Relaxed surfaces of Cu9Al7Te16 (P-4)

Miller indices refer to the conventional cell with roughly a = 8.5 Å, c = 12.0 Å. A slab's termination, or an adsorbate's site, needn't be the most stable one. Unless it was free, the lattice is the bulk crystal's, which may come from another functional.

A (100) slab (7 Al, 9 Cu and 16 Te atoms), relaxed in RPBE with the first 16 atoms held:
32
Lattice="8.6727 0 0 0 12.2428 0 0 0 20.8712" pbc="T T F"
Te 0.029 1.548 9.314
Cu 2.187 3.071 9.321
Al 6.49 3.099 9.296
Te 4.36 7.647 9.311
Te 8.621 7.622 9.333
Te 4.309 1.521 9.384
Al 2.114 9.144 9.364
Cu 6.534 9.172 9.369
Al 0 0.015 11.518
Cu 4.336 0 11.518
Te 2.129 4.596 11.494
Te 6.544 4.596 11.542
Al 4.336 6.121 11.518
Cu 0 6.198 11.518
Te 2.202 10.722 11.546
Te 6.471 10.722 11.491
Te 6.467 4.381 6.999
Te 6.576 10.465 6.98
Te 2.202 10.566 7.103
Te 2.115 4.576 7.23
Cu 4.349 5.604 7.737
Cu 8.56 5.656 7.702
Al 4.494 11.657 7.822
Cu 8.637 11.732 7.776
Al 6.749 8.536 12.941
Al 2.356 2.483 13.037
Cu 6.465 2.557 13.102
Cu 2.161 8.666 13.09
Te 0.048 1.413 13.777
Te 4.427 7.539 13.751
Te 4.424 1.272 13.902
Te 0.127 7.394 13.93

A (100) slab (7 Al, 9 Cu and 16 Te atoms), relaxed in RPBE with the first 16 atoms held:
32
Lattice="8.6727 0 0 0 12.2428 0 0 0 20.8712" pbc="T T F"
Te 4.424 1.272 5.719
Te 0.127 7.394 5.691
Te 0.048 1.413 5.844
Te 4.427 7.539 5.87
Cu 6.465 2.557 6.52
Cu 2.161 8.666 6.531
Al 2.356 2.483 6.584
Al 6.749 8.536 6.68
Al 0 0.015 8.103
Cu 4.336 0 8.103
Te 2.129 4.596 8.127
Te 6.544 4.596 8.079
Al 4.336 6.121 8.103
Cu 0 6.198 8.103
Te 2.202 10.722 8.075
Te 6.471 10.722 8.13
Te 4.317 1.563 10.219
Te 0.064 1.554 10.294
Te 8.588 7.643 10.268
Te 4.379 7.679 10.293
Al 2.089 9.173 10.293
Al 6.527 3.13 10.367
Cu 2.181 3.203 10.43
Cu 6.513 9.357 10.432
Al 4.517 11.698 11.777
Cu 4.371 5.654 11.883
Cu 8.553 5.701 11.924
Cu 8.663 11.766 11.867
Te 2.122 4.696 12.482
Te 2.232 10.598 12.536
Te 6.474 4.417 12.653
Te 6.588 10.585 12.765

A (100) slab with H added as an adsorbate (7 Al, 9 Cu, 1 H and 16 Te atoms), relaxed in RPBE with the first 16 atoms held:
33
Lattice="8.6727 0 0 0 12.2428 0 0 0 20.8712" pbc="T T F"
Te 4.424 1.272 5.719
Te 0.127 7.394 5.691
Te 0.048 1.413 5.844
Te 4.427 7.539 5.87
Cu 6.465 2.557 6.52
Cu 2.161 8.666 6.531
Al 2.356 2.483 6.584
Al 6.749 8.536 6.68
Al 0 0.015 8.103
Cu 4.336 0 8.103
Te 2.129 4.596 8.127
Te 6.544 4.596 8.079
Al 4.336 6.121 8.103
Cu 0 6.198 8.103
Te 2.202 10.722 8.075
Te 6.471 10.722 8.13
Te 4.335 1.537 10.23
Te 0.055 1.528 10.306
Cu 2.18 3.097 10.321
Te 8.56 7.645 10.283
Te 4.368 7.657 10.3
Al 2.069 9.148 10.282
Al 6.53 3.126 10.378
Cu 6.491 9.383 10.453
Al 4.537 11.642 11.754
Cu 4.526 5.664 11.93
Cu 8.663 11.735 11.879
Cu 8.45 5.724 11.955
Te 2.145 4.744 12.348
Te 2.242 10.573 12.526
Te 6.507 4.299 12.735
Te 6.596 10.558 12.799
H 2.137 3.629 13.619

A (100) slab with H added as an adsorbate (7 Al, 9 Cu, 1 H and 16 Te atoms), relaxed in RPBE with the first 16 atoms held:
33
Lattice="8.6727 0 0 0 12.2428 0 0 0 20.8712" pbc="T T F"
Te 4.424 1.272 5.719
Te 0.127 7.394 5.691
Te 0.048 1.413 5.844
Te 4.427 7.539 5.87
Cu 6.465 2.557 6.52
Cu 2.161 8.666 6.531
Al 2.356 2.483 6.584
Al 6.749 8.536 6.68
Al 0 0.015 8.103
Cu 4.336 0 8.103
Te 2.129 4.596 8.127
Te 6.544 4.596 8.079
Al 4.336 6.121 8.103
Cu 0 6.198 8.103
Te 2.202 10.722 8.075
Te 6.471 10.722 8.13
Te 4.344 1.536 10.231
Te 0.085 1.534 10.294
Te 4.348 7.637 10.318
Te 8.526 7.685 10.258
Al 2.065 9.15 10.278
Al 6.547 3.109 10.362
Cu 2.199 3.163 10.38
Cu 6.428 9.4 10.471
Al 4.574 11.611 11.711
Cu 4.461 5.564 11.873
Cu 8.591 5.707 11.872
Cu 0.018 11.748 11.874
H 1.538 6.029 12.02
Te 2.268 10.573 12.516
Te 2.233 4.466 12.626
Te 6.576 4.351 12.666
Te 6.626 10.571 12.809

A (100) slab with CO added as an adsorbate (7 Al, 1 C, 9 Cu, 1 O and 16 Te atoms), relaxed in RPBE with the first 16 atoms held:
34
Lattice="8.6727 0 0 0 12.2428 0 0 0 20.8712" pbc="T T F"
Te 6.467 4.381 5.749
Te 6.576 10.465 5.73
Te 2.202 10.566 5.853
Te 2.115 4.576 5.98
Cu 4.349 5.604 6.487
Cu 8.56 5.656 6.452
Cu 8.637 11.732 6.526
Al 4.494 11.657 6.572
Al 6.49 3.099 8.046
Te 0.029 1.548 8.064
Te 4.309 1.521 8.134
Cu 2.187 3.071 8.071
Te 4.36 7.647 8.061
Te 8.621 7.622 8.083
Al 2.114 9.144 8.114
Cu 6.534 9.172 8.119
Al 8.659 12.207 10.247
Te 2.05 4.617 10.257
Te 6.549 4.6 10.263
Al 4.305 6.063 10.258
Te 2.2 10.674 10.317
Te 6.41 10.739 10.268
Cu 8.498 6.491 10.431
Cu 4.138 0.261 10.48
Al 6.816 8.486 11.597
Al 2.402 2.431 11.674
Cu 6.532 2.583 11.858
Te 4.492 7.515 12.446
Te 0.097 1.388 12.485
Cu 2.266 9.144 12.504
Te 4.466 1.421 12.795
Te 0.193 7.522 12.783
C 2.439 10.101 14.098
O 2.472 10.564 15.149

A (100) slab with CO added as an adsorbate (7 Al, 1 C, 9 Cu, 1 O and 16 Te atoms), relaxed in RPBE with the first 16 atoms held:
34
Lattice="8.6727 0 0 0 12.2428 0 0 0 20.8712" pbc="T T F"
Te 6.467 4.381 5.749
Te 6.576 10.465 5.73
Te 2.202 10.566 5.853
Te 2.115 4.576 5.98
Cu 4.349 5.604 6.487
Cu 8.56 5.656 6.452
Cu 8.637 11.732 6.526
Al 4.494 11.657 6.572
Al 6.49 3.099 8.046
Te 0.029 1.548 8.064
Te 4.309 1.521 8.134
Cu 2.187 3.071 8.071
Te 4.36 7.647 8.061
Te 8.621 7.622 8.083
Al 2.114 9.144 8.114
Cu 6.534 9.172 8.119
Al 8.648 12.223 10.247
Te 2.063 4.605 10.27
Te 6.552 4.569 10.288
Al 4.323 6.048 10.26
Te 2.203 10.707 10.29
Te 6.404 10.753 10.252
Cu 8.475 6.493 10.442
Cu 4.171 0.252 10.465
Al 6.801 8.488 11.553
Al 2.424 2.43 11.712
Cu 2.218 8.665 11.862
Te 0.118 1.388 12.483
Cu 6.596 3.038 12.482
Te 4.483 7.515 12.451
Te 4.515 1.412 12.756
Te 0.144 7.534 12.814
C 6.727 4.021 14.066
O 6.738 4.531 15.096

A (100) slab with CO added as an adsorbate (7 Al, 1 C, 9 Cu, 1 O and 16 Te atoms), relaxed in RPBE with the first 16 atoms held:
34
Lattice="8.6727 0 0 0 12.2428 0 0 0 20.8712" pbc="T T F"
Te 4.424 1.272 5.719
Te 0.127 7.394 5.691
Te 0.048 1.413 5.844
Te 4.427 7.539 5.87
Cu 6.465 2.557 6.52
Cu 2.161 8.666 6.531
Al 2.356 2.483 6.584
Al 6.749 8.536 6.68
Al 0 0.015 8.103
Cu 4.336 0 8.103
Te 2.129 4.596 8.127
Te 6.544 4.596 8.079
Al 4.336 6.121 8.103
Cu 0 6.198 8.103
Te 2.202 10.722 8.075
Te 6.471 10.722 8.13
Te 4.327 1.559 10.229
Te 0.054 1.531 10.31
Te 4.366 7.683 10.296
Te 8.582 7.651 10.264
Al 2.081 9.19 10.298
Al 6.54 3.125 10.36
Cu 2.161 3.18 10.416
Cu 6.496 9.351 10.414
Al 4.552 11.686 11.786
Cu 4.376 5.657 11.883
Cu 8.567 5.707 11.917
Te 2.128 4.682 12.465
Te 2.263 10.609 12.533
Cu 0.057 12.238 12.505
Te 6.482 4.428 12.643
Te 6.649 10.593 12.717
C 0.176 1.012 14.069
O 0.195 1.541 15.089

A (100) slab (7 Al, 9 Cu and 16 Te atoms), relaxed in RPBE with the first 16 atoms held:
32
Lattice="8.6727 0 0 0 12.2428 0 0 0 20.8712" pbc="T T F"
Te 6.467 4.381 5.749
Te 6.576 10.465 5.73
Te 2.202 10.566 5.853
Te 2.115 4.576 5.98
Cu 4.349 5.604 6.487
Cu 8.56 5.656 6.452
Cu 8.637 11.732 6.526
Al 4.494 11.657 6.572
Al 6.49 3.099 8.046
Te 0.029 1.548 8.064
Te 4.309 1.521 8.134
Cu 2.187 3.071 8.071
Te 4.36 7.647 8.061
Te 8.621 7.622 8.083
Al 2.114 9.144 8.114
Cu 6.534 9.172 8.119
Al 8.659 12.215 10.248
Te 2.056 4.612 10.262
Te 6.559 4.596 10.267
Al 4.314 6.056 10.262
Te 2.213 10.701 10.294
Te 6.414 10.744 10.257
Cu 4.192 0.253 10.48
Cu 8.503 6.513 10.453
Al 6.805 8.488 11.58
Al 2.394 2.447 11.71
Cu 6.522 2.576 11.864
Cu 2.214 8.667 11.881
Te 0.091 1.383 12.496
Te 4.481 7.506 12.464
Te 4.456 1.408 12.805
Te 0.144 7.519 12.837
